Relaxed structures: MnW on amorphous Al2O3

The learned potential PET-MAD made the oxide and the electrode by melting and quenching. DFT then relaxed the atoms toward forces of 0.1 eV/Å.

A periodic stack of oxide and electrode (Al58Mn44O87W43), relaxed in r2SCAN:
232
Lattice="10.5 0 0 0 10.5 0 0 0 26.5174" pbc="T T T"
O 10.017 10.059 0.04
O 7.47 8.318 0.277
Al 9.827 3.246 0.536
O 1.799 5.837 0.601
O 6.854 5.576 0.8
Al 0.152 6.242 0.833
O 1.108 3.103 1.17
O 4.213 1.605 1.276
O 9.019 1.808 1.316
O 4.018 4.51 1.256
O 6.461 3.1 1.46
O 2.316 9.52 1.474
O 6.635 0.132 1.644
O 9.785 4.816 1.558
Al 4.857 10.32 1.601
Al 9.879 0.258 1.687
Al 7.364 1.679 1.925
Al 4.774 3.077 2.048
Al 2.722 5.474 2.015
Al 7.207 8.913 1.955
O 0.19 7.553 2.083
O 5.429 8.537 2.085
O 0.747 0.97 2.47
Al 1.728 8.268 2.548
O 8.914 9.505 2.528
Al 6.918 5.787 2.559
O 3.016 7.108 2.752
O 7.729 7.343 2.819
Al 1.205 2.785 2.935
Al 2.342 0.286 2.961
Al 9.534 4.635 3.339
Al 4.649 7.564 3.333
O 4.097 10.42 3.26
O 7.795 4.52 3.435
O 1.99 4.648 3.423
O 5.379 5.949 3.42
Al 9.364 7.768 3.351
O 7.492 1.835 3.641
O 2.545 1.948 3.708
O 5.199 3.318 3.744
O 1.505 9.417 3.906
O 10.331 3.212 4.052
O 9.881 6.127 4.088
Al 6.957 3.334 4.487
Al 4.747 4.763 4.792
O 4.787 8.424 4.863
Al 4.842 10.198 4.885
O 9.739 8.296 5.037
O 9.67 0.601 5.081
Al 7.9 0.872 5.078
Al 2.234 5.168 5.225
Al 0.249 9.7 5.178
O 6.465 0.021 5.298
Al 2.892 2.177 5.414
O 3.695 6.189 5.386
O 3.353 3.825 5.577
Al 10.106 2.289 5.685
O 6.223 4.453 5.68
O 8.188 2.563 5.84
Al 9.93 6.642 5.832
O 3.636 0.641 5.876
O 1.313 2.092 6.201
O 0.986 5.829 6.249
Al 4.473 7.494 6.363
O 8.484 5.997 6.515
O 1.08 9.657 6.681
Al 6.889 5.356 7.023
O 5.839 6.814 7.209
O 3.647 8.799 7.209
Al 2.657 10.367 7.201
W 8.502 2.467 7.966
W 0.97 2.288 8.313
W 1.077 6.164 8.441
W 0.438 8.662 8.438
Mn 8.848 6.078 8.454
Mn 7.994 0.17 8.612
Mn 7.296 4.086 9.183
W 3.076 8.733 9.178
Mn 2.35 4.019 9.252
W 6.609 6.811 9.317
Mn 5.023 4.061 9.519
W 10 4.114 9.525
Mn 8.734 8.791 9.494
Mn 6.215 9.386 9.459
Mn 2.021 0.415 9.63
W 6.43 1.79 9.683
W 3.655 5.982 9.856
W 9.803 0.897 10.03
W 3.544 2.154 10.04
W 9.775 6.873 10.568
Mn 4.887 0.252 10.727
Mn 0.76 9.332 10.682
Mn 1.899 7.507 10.793
Mn 7.931 5.347 10.881
Mn 8.395 2.693 11.021
Mn 1.382 5.325 10.991
W 4.798 8.066 10.974
Mn 7.553 10.279 11.029
W 0.998 2.809 11.421
Mn 7.264 7.995 11.399
Mn 5.695 3.197 11.616
Mn 3.329 4.119 11.653
W 5.75 5.54 11.938
W 2.993 9.786 11.972
Mn 9.837 4.651 12.162
W 9.496 9.148 12.249
Mn 0.95 0.647 12.326
Mn 9.153 1.279 12.608
W 6.702 1.292 12.693
W 3.181 6.715 12.685
Mn 0.414 6.818 12.789
W 4.065 1.758 12.924
Mn 5.435 9.614 12.924
W 7.817 3.843 13.208
Mn 1.462 4.731 13.239
W 8.248 6.714 13.16
Mn 1.334 8.755 13.436
Mn 5.674 7.452 13.453
Mn 2.079 2.606 13.803
Mn 7.706 9.616 13.764
W 3.959 4.506 14.191
W 10.197 2.72 14.318
Mn 2.497 0.39 14.403
W 10.286 0.019 14.53
Mn 5.894 2.992 14.458
W 3.619 8.831 14.742
W 9.91 5.295 14.752
Mn 6.634 5.632 14.753
Mn 9.836 7.863 14.768
W 1.889 6.633 15.016
W 5.397 0.403 15.107
W 7.941 1.368 15.259
Mn 6.663 8.189 15.37
Mn 4.567 6.741 15.468
Mn 1.65 4.088 15.563
Mn 3.78 2.456 15.724
Mn 7.886 3.841 15.759
Mn 1.41 1.866 16.158
Mn 8.63 9.186 16.236
W 1.052 8.937 16.287
Mn 5.523 4.453 16.367
W 8.377 6.383 16.63
Mn 6.131 2.36 16.791
W 2.881 0.097 16.925
Mn 5.018 9.062 16.862
W 9.994 0.695 17
W 9.934 3.594 17.02
W 3.353 5.198 16.989
W 0.727 6.124 17.248
W 6.005 6.819 17.481
W 6.998 10.237 17.523
W 3.101 7.785 17.584
Mn 4.85 0.849 17.654
Mn 1.74 3.426 17.766
W 9.741 8.117 18.022
W 8.119 2.118 18.165
W 7.06 4.474 18.236
Al 9.708 4.853 19.351
O 3.475 8.17 19.498
O 2.344 3.731 19.626
Al 2.526 5.554 19.628
Al 5.078 9.012 19.651
O 6.846 9.797 19.918
O 6.459 4.526 20.025
O 6.158 7.35 20.023
O 9.385 8.26 20.106
O 8.002 2.055 20.155
O 10.282 3.528 20.515
Al 7.65 8.294 20.483
O 1.586 6.83 20.577
Al 5.585 5.801 20.762
Al 7.004 0.8 20.879
O 0.498 1.24 20.871
Al 1.504 2.876 20.908
O 3.826 5.745 20.997
O 9.563 5.75 21.005
Al 10.48 7.245 21.12
Al 9.431 1.932 21.249
Al 2.99 7.995 21.205
O 4.549 9.132 21.465
O 5.529 1.113 21.749
O 1.823 9.245 21.758
O 8.485 0.427 21.869
O 2.606 1.746 21.895
Al 1.431 0.403 22.057
O 1.582 4.343 22.182
Al 10.268 4.51 22.153
O 7.578 8.327 22.263
Al 4.201 1.979 22.538
O 6.09 5.796 22.514
Al 3.071 5.205 22.662
O 9.776 2.846 22.751
O 4.438 3.707 22.775
O 2.815 7.253 22.877
O 0.048 7.463 22.927
Al 5.104 9.962 23.01
Al 6.51 7.343 23.28
Al 8.302 9.868 23.27
Al 1.424 8.541 23.403
Al 5.968 4.264 23.485
O 7.297 3.083 23.595
O 0.705 10.362 23.628
O 9.568 5.105 23.755
O 5.116 8.263 23.848
O 6.676 10.381 23.764
O 4.22 0.841 23.942
Al 9.319 6.832 24.217
Al 9.086 3.398 24.27
Al 7.127 1.461 24.417
O 3.267 5.511 24.424
O 9.007 8.734 24.396
O 8.815 0.963 24.538
O 7.432 6.704 24.639
Al 3.702 7.314 24.555
O 2.349 8.519 25.012
Al 0.009 0.679 25.093
O 5.67 4.502 25.224
O 0.135 2.624 25.424
O 6.146 1.969 25.738
O 3.378 3.008 25.655
Al 4.453 1.437 25.785
O 1.745 0.758 25.892
O 8.471 3.695 25.947
Al 4.014 4.848 25.893
O 4.689 6.771 26.014
O 9.871 7.021 25.983
Al 9.062 8.636 26.115
Al 1.801 2.498 26.178
Al 6.471 6.898 26.183
Al 2.616 9.76 26.256
Al 6.794 3.88 26.435
O 4.319 10.174 26.362

A periodic stack of oxide and electrode (Al58Mn44O87W43), relaxed in r2SCAN:
232
Lattice="10.5 0 0 0 10.5 0 0 0 27.4788" pbc="T T T"
Al 0.504 0.705 0.426
O 6.413 3.761 0.362
O 9.202 4.856 0.398
Al 3.042 6.121 0.358
O 6.608 6.272 0.514
O 3.005 4.419 0.647
O 4.223 1.653 0.699
Al 6.009 2.057 0.67
Al 2.877 2.79 0.919
O 1.926 10.094 0.878
Al 3.773 10.414 0.933
Al 5.851 7.844 1.198
Al 1.311 8.202 1.246
Al 7.616 5.026 1.321
O 1.226 6.4 1.302
O 9.925 8.431 1.378
O 4.235 6.977 1.581
Al 10.278 5.545 1.659
O 5.138 9.658 1.781
O 10.359 1.384 1.915
O 6.356 1.575 2.355
O 8.789 6.24 2.455
O 2.466 2.63 2.646
O 6.816 7.935 2.647
O 8.305 10.01 2.606
O 7.386 4.189 2.845
O 0.354 4.357 2.796
Al 8.647 8.167 2.792
Al 6.536 10.3 2.845
Al 0.695 2.659 2.853
O 2.144 8.332 2.887
Al 3.47 7.063 3.212
Al 9.455 0.688 3.45
O 2.829 5.467 3.643
Al 6.736 2.76 3.759
Al 3.187 3.746 3.923
Al 8.208 5.247 4.108
O 8.162 1.701 4.208
O 0.185 1.855 4.268
O 4.779 3.052 4.343
Al 0.975 5.342 4.45
Al 6.483 7.877 4.448
Al 1.332 8.809 4.399
O 10.385 9.842 4.431
O 4.554 7.734 4.485
O 8.448 7.952 4.541
O 6.315 9.728 4.513
O 9.762 5.436 4.868
O 6.757 6.141 4.92
O 1.286 7.126 5.04
O 1.788 3.764 5.12
O 7.443 3.804 5.282
O 2.458 9.567 5.552
Al 0.707 2.487 5.799
Al 3.891 8.55 5.927
O 6.301 1.557 6.011
Al 8.124 2.241 6.032
Al 4.867 2.563 6.125
Al 8.66 7.571 6.246
Al 6.49 10.236 6.252
Al 10.086 10.188 6.267
Al 6.754 5.059 6.377
O 8.485 0.425 6.533
O 9.74 3.145 6.484
O 0.86 0.894 6.602
O 7.146 8.469 6.706
O 4.761 9.831 6.734
O 3.386 1.88 6.839
O 5.201 4.202 6.755
O 10.186 8.449 6.767
Al 1.274 7.267 6.86
O 3.125 7.403 7.018
Al 2.522 0.258 7.062
O 8.296 5.972 7.056
O 0.559 5.703 7.298
Al 9.636 4.622 7.514
W 7.764 0.811 8.652
W 5.598 4.137 8.735
W 6.798 8.626 8.801
Mn 4.949 10.012 8.803
W 3.399 2.125 9.001
Mn 7.869 3.184 9.004
W 3.083 7.764 9.033
Mn 0.527 8.714 8.975
W 7.605 5.926 9.152
W 0.822 6.133 9.334
Mn 3.44 5.155 9.431
W 0.062 1.359 9.738
Mn 5.728 1.997 9.665
W 2.282 10.167 9.705
Mn 9.338 4.423 10.045
Mn 5.329 6.394 10.038
W 1.519 3.79 10.188
W 9.184 9.659 10.293
Mn 9.345 7.008 10.393
Mn 4.79 8.487 10.611
Mn 6.556 10.338 10.623
Mn 8.265 1.89 10.887
Mn 1.041 8.133 11.098
Mn 6.987 4.113 11.215
W 4.309 0.604 11.285
W 4.248 3.745 11.301
W 2.81 6.284 11.439
W 7.369 7.905 11.401
W 1.99 1.678 11.695
Mn 6.273 1.869 11.945
Mn 0.252 5.724 11.9
Mn 2.995 8.897 11.913
W 10.128 3.142 11.989
Mn 10.197 0.441 12.132
W 5.571 6.483 12.493
W 7.873 10.293 12.666
Mn 1.86 4.073 12.773
W 8.349 5.483 12.798
W 9.809 8.11 12.813
W 5.44 9.245 13.21
Mn 1.271 9.597 13.281
Mn 3.756 2.571 13.461
W 6.11 3.788 13.492
W 8.376 2.184 13.683
Mn 3.297 0.292 13.78
W 3.804 5.298 13.803
Mn 5.609 1.139 13.877
W 1.254 6.485 13.942
W 0.986 1.812 14.174
W 7.609 8.001 14.325
W 3.361 8.114 14.334
W 10.233 4.249 14.616
W 9.65 10.254 14.731
Mn 2.368 4.131 15.159
W 6.134 5.939 15.187
Mn 9.326 6.453 15.22
Mn 7.105 10.408 15.19
Mn 7.766 4.226 15.366
Mn 0.496 8.286 15.578
Mn 1.842 10.285 15.588
Mn 3.181 1.987 15.68
Mn 6.317 2.009 15.75
Mn 4.801 3.781 15.697
Mn 4.494 10.445 15.795
W 5.572 8.361 16.183
W 8.856 1.998 16.292
Mn 3.602 6.039 16.33
Mn 1.067 5.779 16.585
W 1.055 2.924 16.75
Mn 8.508 8.872 16.725
W 2.618 8.276 16.837
Mn 7.74 6.517 16.979
W 9.4 4.542 17.315
Mn 10.136 7.309 17.281
W 10.407 10.424 17.36
Mn 3.458 3.899 17.546
W 6.95 0.079 17.615
Mn 4.913 1.792 17.617
W 6.633 3.984 17.578
W 2.629 0.739 17.661
Mn 5.317 6.06 17.704
Mn 1.573 4.628 18.37
W 4.428 9.461 18.416
Mn 8.289 2.147 18.516
Mn 0.053 2.097 18.625
W 6.643 7.921 18.597
Mn 6.169 2.132 19.239
Al 4.866 4.356 19.625
O 1.033 2.143 20.205
O 3.651 8.782 20.177
O 0.994 4.939 20.256
O 6.563 7.596 20.608
Al 10.345 0.931 20.758
O 5.405 2.964 20.811
O 4.345 5.622 20.923
Al 4.77 7.433 20.857
O 0.625 9.75 20.902
Al 2.207 9.063 21.203
Al 0.517 6.265 21.339
O 9.574 7.344 21.367
Al 0.811 3.507 21.467
O 9.019 0.224 21.666
O 1.863 7.386 21.829
Al 7.783 7.182 21.854
Al 9.676 9.112 21.973
O 10.054 2.366 22.153
Al 3.719 4.636 22.219
O 6.774 0.836 22.343
O 2.464 3.369 22.261
Al 5.792 2.301 22.497
O 4.422 8.107 22.476
O 0.329 5.017 22.608
Al 8.486 1.674 22.712
O 7.259 5.824 22.681
O 2.559 9.947 22.738
O 8.018 8.652 22.796
O 7.398 3.053 23.195
O 4.405 1.085 23.306
O 4.745 3.618 23.264
Al 2.832 7.331 23.41
O 0.007 9.381 23.542
Al 4.303 9.678 23.452
Al 7.252 10.06 23.455
Al 3.247 2.385 23.598
O 3.432 5.699 23.624
Al 7.449 4.678 23.904
Al 1.35 10.468 23.926
O 1.677 1.643 24.344
Al 0.194 5.421 24.275
O 8.364 0.638 24.384
O 1.065 6.969 24.423
O 3.461 8.486 24.624
O 5.897 9.69 24.551
Al 4.335 4.741 24.841
O 8.976 5.073 24.824
Al 0.168 8.382 25.001
O 3.297 3.307 25.223
O 6.155 4.772 25.186
O 0.707 4.312 25.614
O 1.351 9.689 25.574
Al 1.674 2.843 25.701
Al 8.423 1.114 26.078
O 9.44 7.97 26.084
Al 2.847 8.94 26.146
O 9.211 2.564 26.315
Al 9.519 4.203 26.274
Al 5.968 9.908 26.314
O 4.229 5.771 26.405
O 6.719 0.997 26.816
O 4.247 9.822 26.793
Al 5.819 5.167 26.877
O 9.495 0.05 27.099
O 1.557 2.082 27.313
O 2.387 7.748 27.282
O 6.978 8.842 27.383
Al 8.865 8.881 27.407

A periodic stack of oxide and electrode (Al58Mn44O87W43), relaxed in r2SCAN:
232
Lattice="10.5 0 0 0 10.5 0 0 0 27.5132" pbc="T T T"
O 4.611 2.33 0.014
O 6.349 0.008 0.084
O 0.014 7.379 0.157
O 6.888 3.207 0.421
Al 6.149 8.813 0.362
Al 5.264 3.905 0.473
O 0.73 1.594 0.658
O 7.847 8.203 0.766
Al 0.947 3.358 0.861
Al 6.212 1.458 1.003
Al 2.794 5.285 1.01
O 0.799 9.52 1.296
O 4.791 8.622 1.418
Al 8.234 3.303 1.598
O 2.533 3.624 1.687
O 9.973 3.816 1.723
O 2.155 6.647 1.935
Al 0.709 7.808 1.934
O 7.888 1.581 1.964
Al 1.116 0.548 2.138
O 5.026 4.184 2.228
O 5.145 1.496 2.52
O 7.836 4.716 2.528
Al 8.103 7.701 2.481
O 9.688 6.864 2.57
O 2.714 1.008 2.747
Al 3.726 2.773 2.745
O 6.496 6.97 2.729
Al 4.952 7.841 2.925
Al 9.826 5.089 3.126
Al 6.246 5.219 3.067
Al 8.568 0.54 3.2
O 10.328 0.67 3.328
O 8.078 9.303 3.317
Al 4.21 0.293 3.469
O 1.101 5.121 3.741
O 4.142 6.494 3.73
Al 2.283 6.505 3.837
O 1.319 8.062 3.844
O 4.693 9.16 4.1
O 3.396 3.424 4.428
O 9.179 4.55 4.693
O 8.33 1.213 4.816
O 6.259 5.185 4.817
O 0.543 2.681 5.024
Al 1.726 4.006 5.015
O 4.175 1.018 5.059
O 8.175 7.176 5.052
Al 8.161 8.873 5.115
Al 10.319 1.028 5.221
Al 0.761 8.88 5.329
O 1.428 0.037 5.549
Al 7.909 5.523 5.464
Al 4.637 5.849 5.533
O 9.677 9.624 5.535
O 2.769 5.99 5.602
Al 4.445 2.716 5.843
Al 5.112 8.997 5.911
O 6.759 9.717 5.854
Al 7.319 0.913 6.238
Al 9.894 3.671 6.174
Al 2.934 0.509 6.296
O 5.318 7.295 6.459
O 6.014 2.05 6.569
O 4.686 4.378 6.602
O 0.879 4.624 6.557
O 0.926 7.745 6.694
O 9.649 1.932 6.891
O 3.102 2.174 6.936
O 3.798 9.598 6.894
O 8.474 4.706 6.979
Al 1.749 6.089 7.118
Al 5.232 4.339 8.318
W 6.114 7.189 8.473
W 0.974 8.55 8.537
W 8.931 1.306 8.652
W 6.411 1.717 8.658
W 7.74 5.275 8.695
Mn 3.05 9.761 8.827
W 3.628 1.989 8.858
W 1.348 0.853 9.429
Mn 3.109 4.394 9.543
W 8.85 7.653 9.549
W 2.564 6.792 9.652
W 7.174 9.579 9.732
Mn 7.524 3.313 10.079
Mn 5.22 0.252 10.386
Mn 5.163 5.713 10.442
W 4.672 8.174 10.433
Mn 9.241 5.304 10.495
W 10.097 2.617 10.64
W 9.916 10.177 10.592
Mn 0.859 5.088 10.707
Mn 2.137 2.966 10.811
Mn 1.983 9.249 10.815
W 5.168 3.033 10.888
Mn 0.313 7.652 10.875
Mn 3.267 0.917 11.086
Mn 7.139 7.203 11.102
W 7.508 1.171 11.436
Mn 3.294 4.893 11.731
Mn 6.207 9.226 12.173
W 7.166 5.079 12.257
Mn 9.018 3.518 12.428
W 2.138 6.884 12.37
W 8.644 8.814 12.386
W 1.256 1.082 12.515
W 3.584 9.446 12.539
W 9.736 6.388 12.649
Mn 5.108 4.076 12.94
W 5.023 6.863 12.935
Mn 9.406 0.936 12.969
W 5.192 1.129 13.011
Mn 3.202 2.713 12.959
W 1.046 4.222 13.011
W 0.75 9.032 13.395
W 7.231 2.709 13.862
Mn 7.197 7.431 13.929
Mn 7.28 10.422 13.885
Mn 10.074 2.672 14.316
Mn 5.313 9.261 14.418
W 3.359 5.131 14.552
Mn 6.139 5.154 14.691
W 3.104 7.999 14.723
W 2.987 0.311 14.796
W 8.899 4.921 14.761
Mn 9.375 9.829 14.771
W 0.891 6.402 14.854
Mn 2.049 2.605 14.959
W 4.68 2.866 15.212
Mn 0.514 0.704 15.321
W 9.252 7.587 15.489
Mn 8.448 1.246 15.562
Mn 5.848 0.853 15.696
Mn 5.231 7.095 15.737
Mn 0.958 4.24 15.809
Mn 1.157 8.783 16.07
W 7.176 9.251 16.169
Mn 7.196 6.233 16.412
W 7.231 3.517 16.477
Mn 9.793 2.799 16.565
W 4.245 9.251 16.817
Mn 5.049 4.943 16.941
W 2.688 6.415 16.891
Mn 3.597 1.288 17.031
Mn 3.089 3.759 17.018
Mn 1.552 0.092 17.259
Mn 1.347 2.217 17.278
Mn 9.475 5.316 17.291
W 9.57 9.998 17.297
Mn 7.691 1.257 17.556
Mn 5.287 2.58 17.649
Mn 8.68 7.535 17.909
W 0.478 7.492 18.047
Mn 6.384 8.004 18.002
W 5.767 0.069 18.348
W 1.046 4.676 18.28
Mn 6.986 5.349 18.302
W 4.645 6.832 18.539
W 8.823 3.407 18.593
Al 7.779 7.357 20.187
O 1.049 7.828 20.174
O 3.832 7.47 20.31
O 1.687 4.935 20.395
O 5.409 10.345 20.384
O 9.047 3.084 20.631
Al 2.27 6.604 20.564
Al 7.54 3.929 20.919
O 7.314 5.759 20.991
Al 4.244 9.098 20.993
O 1.001 2.18 21.141
O 2.681 10.061 21.077
O 6.107 2.77 21.167
Al 1.063 9.232 21.213
O 10.27 10.411 21.288
Al 6.35 0.99 21.374
Al 9.779 1.73 21.538
O 3.369 2.691 21.551
Al 1.81 3.676 21.58
O 7.963 8.403 21.555
O 8.051 0.861 21.722
Al 2.367 1.185 21.71
Al 4.814 3.518 22.086
Al 8.778 9.781 22.105
O 4.92 5.294 22.222
O 2.438 6.592 22.437
Al 6.694 5.653 22.639
O 4.597 8.518 22.659
O 5.551 0.607 22.924
O 7.497 4.079 22.863
O 0.949 8.736 22.942
O 9.799 6.329 23.005
Al 4.162 6.742 23.157
O 9.937 2.435 23.256
Al 0.887 6.991 23.294
O 1.772 0.847 23.358
O 1.87 3.806 23.39
O 9.279 10.036 23.813
O 4.815 3.205 23.88
O 6.219 6.729 23.893
Al 8.528 3.173 24.052
Al 5.039 9.678 24.101
Al 0.575 10.116 24.142
Al 5.741 1.733 24.29
Al 1.082 2.296 24.259
Al 3.286 4.015 24.514
O 7.496 1.746 24.728
O 3.795 5.745 24.736
Al 9.497 5.964 24.68
O 6.784 9.417 24.774
O 0.736 6.4 25.022
Al 8.21 0.048 25.149
O 3.999 8.546 25.107
O 4.664 0.7 25.2
O 9.027 4.387 25.166
Al 6.913 7.686 25.156
O 0.322 1.155 25.389
O 2.6 2.729 25.529
O 8.573 7.282 25.608
O 1.037 9.229 25.627
Al 4.255 6.736 26.212
Al 2.683 9.012 26.185
Al 3.584 1.461 26.388
O 5.857 7.494 26.579
O 9.201 9.992 26.582
Al 1.136 6.483 26.695
O 2.603 0.116 26.928
Al 0.604 0.188 26.884
O 2.691 7.337 26.864
Al 9.132 8.268 27.052
O 1.398 4.879 27.413
O 4.279 5.298 27.441

A periodic stack of oxide and electrode (Al58Mn44O87W43), relaxed in r2SCAN:
232
Lattice="10.5 0 0 0 10.5 0 0 0 27.4652" pbc="T T T"
Al 1.601 8.461 0.144
O 8.042 9.888 0.106
Al 3.726 1.4 0.321
O 4.597 2.948 0.268
Al 9.378 5.453 0.567
O 5.702 7.736 0.581
O 5.066 0.107 0.666
O 8.858 3.731 0.741
Al 2.158 5.819 0.71
Al 6.172 3.377 0.888
Al 4.38 8.953 0.901
Al 9.798 9.867 0.859
Al 6.78 0.202 1.052
O 7.146 1.919 1.097
O 8.156 6.494 1.063
O 9.872 1.047 1.248
O 0.465 5.421 1.31
O 2.678 7.411 1.447
O 1.148 9.65 1.471
Al 1.239 1.109 1.748
Al 6.606 6.582 1.712
O 5.758 4.939 1.826
Al 8.863 2.349 1.904
O 3.074 1.54 2.169
O 9.447 8.829 2.197
O 2.635 4.816 2.292
O 0.516 2.719 2.599
O 4.107 9.188 2.656
O 6.871 9.908 2.694
Al 0.921 4.445 2.776
Al 4.275 4.969 2.9
Al 3.115 7.791 3.096
O 6.985 7.287 3.339
Al 8.091 8.708 3.29
Al 0.345 9.213 3.32
O 8.074 2.443 3.438
O 4.38 6.606 3.538
O 0.848 0.396 3.554
Al 3.74 2.141 3.712
Al 5.358 9.906 3.742
O 5.214 1.151 4.05
O 1.593 8.042 3.966
O 4.616 3.715 4.083
Al 0.704 1.988 4.288
O 0.073 4.616 4.263
O 9.382 8.75 4.526
Al 6.954 1.764 4.574
Al 5.733 7.143 4.646
O 2.333 2.654 4.747
O 5.322 8.757 5.009
O 7.646 0.379 5.348
O 2.398 5.718 5.376
Al 1.489 7.143 5.547
O 6.029 5.698 5.614
O 10.241 1.776 5.684
Al 5.306 4.071 5.803
O 6.59 2.861 5.935
Al 10.107 4.898 5.912
Al 2.386 4.092 5.976
O 10.328 6.694 6.045
Al 9.239 8.094 6.146
Al 9.021 0.677 6.291
O 7.644 7.562 6.585
O 8.53 4.605 6.667
O 1.841 8.406 6.712
O 0.821 3.902 6.837
O 3.901 3.992 6.846
O 9.785 9.644 6.922
Al 7.254 5.849 6.972
O 1.527 0.916 7.306
Al 7.612 3.149 7.487
Al 0.363 2.317 7.597
Al 0.987 9.726 7.56
O 8.973 1.911 7.675
O 6.279 4.443 7.913
Mn 4.344 4.705 8.738
W 2.563 7.918 8.664
W 7.038 8.016 8.67
W 4.643 9.493 8.767
Mn 9.295 9.079 8.936
W 6.722 0.278 9.207
W 2.288 0.783 9.221
Mn 6.531 5.79 9.302
W 5.94 3.124 9.743
Mn 4.57 6.997 9.713
W 8.843 1.801 9.972
Mn 9.039 7.013 10.039
W 3.025 3.229 10.08
Mn 0.717 7.329 10.167
Mn 0.273 4.446 10.341
Mn 0.679 2.076 10.361
W 0.529 9.848 10.488
W 4.628 0.881 10.695
W 8.201 4.663 10.707
W 2.61 5.804 10.705
Mn 8.343 9.456 10.685
W 3.036 8.976 10.951
W 5.831 8.558 11.214
Mn 7.268 0.951 11.552
W 5.719 5.543 11.742
Mn 7.793 7.017 11.865
Mn 6.753 3.046 11.966
Mn 10.363 5.74 11.987
Mn 4.125 3.561 12.122
W 2.364 1.16 12.2
Mn 1.439 3.597 12.246
Mn 9.664 0.35 12.259
Mn 1.518 7.58 12.305
Mn 9.776 8.332 12.279
W 9.402 2.981 12.399
Mn 4.039 7.071 12.418
Mn 4.361 9.587 13.009
W 7.364 9.406 13.123
W 5.16 1.419 13.216
Mn 1.409 9.631 13.201
Mn 2.283 5.645 13.256
Mn 7.934 5.038 13.382
Mn 5.957 4.041 13.885
Mn 5.954 7.4 13.968
Mn 8.528 7.389 14.114
W 7.89 1.191 14.165
W 0.464 1.573 14.221
W 0.228 4.532 14.24
Mn 4.39 5.536 14.197
W 2.943 3.278 14.279
Mn 9.758 9.552 14.272
Mn 0.494 7.203 14.511
W 2.98 8.123 14.551
W 3.043 0.621 14.988
W 5.453 9.831 15.357
W 8.649 3.282 15.531
Mn 1.16 9.562 15.53
W 5.659 2.332 15.55
Mn 2.315 5.507 15.584
Mn 8.831 5.833 15.592
Mn 7.776 9.243 15.623
Mn 6.559 5.051 15.825
Mn 1.079 3.012 16.144
W 4.529 7.018 16.305
Mn 9.798 8.023 16.338
W 9.723 0.464 16.4
Mn 7.19 7.3 16.485
Mn 7.372 1.004 16.672
W 4.118 4.137 16.801
W 0.27 5.305 16.859
Mn 1.787 7.469 16.913
Mn 1.47 1.039 17.247
W 3.29 9.563 17.209
W 6.784 3.37 17.772
Mn 8.277 5.192 17.761
Mn 8.356 9.451 17.793
W 4.866 1.276 17.855
W 9.571 2.605 17.926
W 6.018 9.111 17.927
W 0.605 9.11 18.11
W 5.624 5.938 18.21
W 2.577 5.619 18.385
Mn 1.688 3.033 18.796
W 7.586 0.801 18.969
Mn 4.184 3.28 19.017
W 3.844 7.691 18.956
W 2.627 1.03 19.235
O 8.925 6.074 19.453
Al 8.87 7.83 19.499
Al 9.868 4.626 19.833
O 10.46 2.803 19.921
O 1.165 5.088 19.917
O 0.152 8.421 19.981
Al 4.845 5.578 20.744
O 8.618 0.799 20.795
O 4.436 3.865 20.943
O 8.165 8.192 21.208
O 2.299 1.065 21.323
Al 9.379 2.333 21.269
O 8.851 4.048 21.348
Al 2.207 5.61 21.3
Al 3.124 2.746 21.388
O 6.466 5.788 21.427
Al 0.994 8.401 21.509
Al 8.706 9.791 21.741
O 3.757 6.442 21.974
O 1.065 6.727 22.145
O 2.562 9.004 22.103
Al 7.03 7.263 22.207
O 2.155 4.037 22.27
Al 7.5 4.662 22.34
O 10.342 9.441 22.444
Al 2.806 0.233 22.803
Al 3.903 8.008 22.914
O 5.736 8.242 22.881
O 9.551 1.991 23.034
O 7.624 10.212 23.046
O 3.74 2.123 23.055
O 6.7 3.397 23.167
O 7.901 6.169 23.371
O 4.245 10.075 23.608
Al 0.852 6.176 23.805
Al 6.033 9.879 23.837
Al 5.373 2.523 23.88
Al 2.771 3.746 23.966
O 10.138 4.917 23.994
Al 8.211 1.165 24.154
Al 10.216 3.169 24.239
Al 0.121 9.413 24.196
O 1.597 10.481 24.402
O 6.383 1.155 24.484
O 2.322 5.455 24.453
O 10.353 7.559 24.461
O 3.289 7.957 24.63
O 1.408 2.744 24.763
Al 8.929 6.358 24.811
O 4.352 3.645 24.869
O 9.23 10.261 24.954
O 8.874 2.577 25.323
Al 3.864 9.599 25.405
O 5.645 9.131 25.509
Al 1.963 1.294 25.686
Al 3.132 6.471 25.7
O 7.852 7.624 25.706
O 5.043 6.227 25.8
O 3.662 0.874 25.907
Al 6.102 7.563 26.212
Al 8.734 9.076 26.181
O 9.089 5.292 26.258
Al 4.782 4.419 26.4
Al 8.267 3.723 26.489
O 6.571 4.064 26.739
O 1.659 6.911 26.737
O 10.388 8.954 26.895
O 3.273 5.112 27.023
O 3.201 9.087 27.038
O 1.836 1.427 27.461
